Relaxed point defects in Ag2CuAsO4 (P1)

Each is one defect in a periodic cell, named by the atoms that it adds and removes. Nearby atoms may have rearranged, and its site needn't be the most stable one. Unless it was free, the lattice is the bulk crystal's, which may come from another functional.

One interstitial H atom (Ag16As8Cu8HO32, charge +1), loosely relaxed in HSE06:
65
Lattice="-0.7887 -10.0851 0.082 5.8938 0.6728 -8.5889 4.4969 4.4225 8.504" pbc="T T T"
Ag 5.87 0.661 -8.548
Ag 5.473 -4.327 -8.441
As 4.926 -6.852 -6.439
As 5.598 -1.796 -6.42
O 3.996 -8.109 -5.799
O 4.7 -3.055 -5.75
O 6.254 -0.734 -5.272
O 5.622 -5.932 -5.192
Cu 4.873 0.742 -4.367
Cu 4.441 -4.293 -4.29
Ag 8.126 2.876 -4.308
Ag 2.354 -7.244 -4.195
Ag 7.597 -2.122 -3.969
O 3.814 -0.343 -3.156
O 6.679 1.441 -3.2
O 3.426 -5.405 -3.079
O 6.207 -3.683 -3.116
As 2.588 0.45 -2.254
As 7.288 -4.603 -2.189
As 7.692 0.488 -2.238
As 2.241 -4.591 -2.143
Ag 4.328 -7.343 -1.963
Ag 4.68 -2.249 -2.007
O 1.659 -0.762 -1.531
O 6.769 -0.751 -1.548
O 6.439 -5.857 -1.448
O 1.284 -5.758 -1.392
O 8.061 -3.6 -1.059
O 8.467 1.44 -1.069
O 2.552 -8.641 -1.02
O 3.047 -3.626 -1.002
Ag 5.055 0.153 -0.159
Ag 4.627 -5.071 -0.056
Cu 1.77 -2.063 -0.1
Cu 6.751 -2.059 -0.112
Cu 7.189 2.951 -0.085
Cu 1.323 -7.128 0.002
O 3.583 -1.289 0.999
O 9.108 3.471 1.003
O 3.148 -6.454 1.129
O 5.686 -3.187 1.09
O 8.476 -1.426 1.087
O 6.141 1.887 1.135
O 0.292 -8.234 1.225
O 1.059 -3.198 1.357
As 4.579 -2.244 1.953
As 4.932 2.693 2.049
H 2.567 -3.326 2.142
Ag 6.666 -5.205 2.171
Ag 7.012 0.001 2.247
Ag 1.989 -0.035 2.293
Ag 1.435 -5.488 2.383
O 3.434 -3.423 2.643
O 4.015 1.495 2.794
O 4.922 -6.365 3.236
O 5.29 -1.432 3.23
Cu 3.569 -4.856 4.129
Cu 4.014 0.17 4.211
Ag 7.246 2.237 4.206
O 5.32 -4.262 5.324
O 5.788 0.802 5.35
O 2.56 -5.985 5.365
O 2.991 -0.966 5.397
Ag 4.207 2.152 6.494
Ag 3.847 -2.9 6.592

One interstitial H atom (Ag16As8Cu8HO32, atomic moments summing to 0.8 μB), relaxed in HSE06:
65
Lattice="-0.7887 -10.0851 0.082 5.8938 0.6728 -8.5889 4.4969 4.4225 8.504" pbc="T T T"
Ag 5.886 0.674 -8.549
Ag 5.488 -4.31 -8.424
As 4.915 -6.854 -6.445
As 5.594 -1.799 -6.426
O 3.98 -8.116 -5.818
O 4.704 -3.076 -5.774
O 6.244 -0.75 -5.261
O 5.6 -5.948 -5.182
Cu 4.898 0.747 -4.364
Cu 4.455 -4.296 -4.287
Ag 8.136 2.888 -4.308
Ag 2.374 -7.227 -4.2
Ag 7.626 -2.13 -3.982
O 3.814 -0.34 -3.157
O 6.684 1.447 -3.209
O 3.431 -5.403 -3.066
O 6.209 -3.677 -3.125
As 2.582 0.452 -2.265
As 7.281 -4.602 -2.191
As 7.687 0.485 -2.241
As 2.236 -4.588 -2.142
Ag 4.682 -2.249 -1.995
Ag 4.33 -7.345 -1.938
O 1.642 -0.762 -1.556
O 6.753 -0.754 -1.563
O 6.425 -5.863 -1.466
O 1.27 -5.755 -1.398
O 8.455 1.432 -1.062
O 2.538 -8.647 -1.017
O 3.037 -3.624 -0.994
O 8.045 -3.606 -1.048
Ag 5.062 0.169 -0.151
Cu 1.783 -2.053 -0.111
Cu 6.764 -2.059 -0.112
Cu 7.212 2.952 -0.081
Cu 1.345 -7.126 0.01
Ag 4.639 -5.057 -0.047
O 3.581 -1.278 0.989
O 9.113 3.479 0.999
O 3.152 -6.452 1.118
O 5.684 -3.184 1.095
O 8.476 -1.42 1.078
O 6.15 1.888 1.145
O 0.292 -8.231 1.233
O 1.064 -3.186 1.355
As 4.562 -2.247 1.947
As 4.924 2.686 2.045
H 2.546 -3.324 2.125
Ag 6.658 -5.216 2.188
Ag 1.987 -0.039 2.308
Ag 7.005 -0.011 2.27
Ag 1.436 -5.49 2.413
O 3.413 -3.432 2.623
O 3.996 1.483 2.774
O 5.269 -1.443 3.234
O 4.899 -6.378 3.251
Cu 3.59 -4.859 4.127
Cu 4.034 0.169 4.213
Ag 7.267 2.243 4.188
O 5.325 -4.249 5.309
O 5.795 0.808 5.342
O 2.564 -5.983 5.374
O 2.997 -0.964 5.404
Ag 4.204 2.144 6.501
Ag 3.85 -2.907 6.613

One interstitial H atom (Ag16As8Cu8HO32, charge -1), loosely relaxed in HSE06:
65
Lattice="-0.7887 -10.0851 0.082 5.8938 0.6728 -8.5889 4.4969 4.4225 8.504" pbc="T T T"
Ag 5.486 -4.361 -8.523
As 4.997 -6.794 -6.473
As 5.506 -1.774 -6.492
O 4.542 -2.973 -5.804
O 4.08 -8.011 -5.745
O 5.753 -5.825 -5.309
O 6.235 -0.789 -5.319
Cu 4.485 -4.266 -4.353
Cu 4.892 0.76 -4.397
Ag 2.362 -7.228 -4.235
Ag 7.288 -7.172 -4.161
O 6.295 -3.584 -3.287
O 3.412 -5.363 -3.169
O 3.865 -0.356 -3.184
O 6.622 1.398 -3.211
As 7.241 -4.589 -2.295
As 2.24 -4.584 -2.194
As 2.683 0.449 -2.239
As 7.594 0.473 -2.188
Ag 4.738 -2.295 -2.048
Ag 4.382 -7.225 -1.838
O 6.36 -5.898 -1.731
O 1.306 -5.784 -1.467
O 6.668 -0.761 -1.516
O 1.767 -0.748 -1.485
O 7.95 -3.613 -1.09
O 2.673 -8.636 -1.033
O 3.062 -3.646 -1.035
O 8.324 1.45 -1.002
Ag 9.569 -4.969 -0.058
Cu 1.778 -2.081 -0.068
Cu 6.707 -2.049 -0.075
Cu 1.374 -7.125 -0.035
Ag 4.535 -4.938 0.02
Ag 4.931 0.013 0.007
Cu 7.3 2.949 -0.012
H 5.722 -5.945 0.816
O 9.066 3.609 0.991
O 3.5 -1.411 1.128
O 8.509 -1.403 1.053
O 0.284 -8.245 1.153
O 3.021 -6.571 1.211
O 0.813 -3.243 1.166
O 5.753 -3.064 1.233
O 5.987 1.719 1.205
As 4.505 -2.332 2.132
As 4.804 2.557 2.104
Ag 6.56 -5.138 2.325
Ag 1.932 -0.059 2.276
Ag 6.937 -0.112 2.277
Ag 1.589 -5.154 2.354
O 3.575 -3.572 2.796
O 3.812 1.382 2.827
O 5.215 -1.378 3.342
O 5.55 3.506 3.292
Cu 3.643 -4.893 4.199
Ag 7.256 2.231 4.154
Ag 1.925 -2.795 4.346
Cu 3.931 0.136 4.29
O 2.641 -5.983 5.42
O 5.402 -4.256 5.362
O 5.755 0.847 5.379
O 2.97 -0.974 5.554
Ag 4.172 2.154 6.541
Ag 3.816 -2.984 6.613
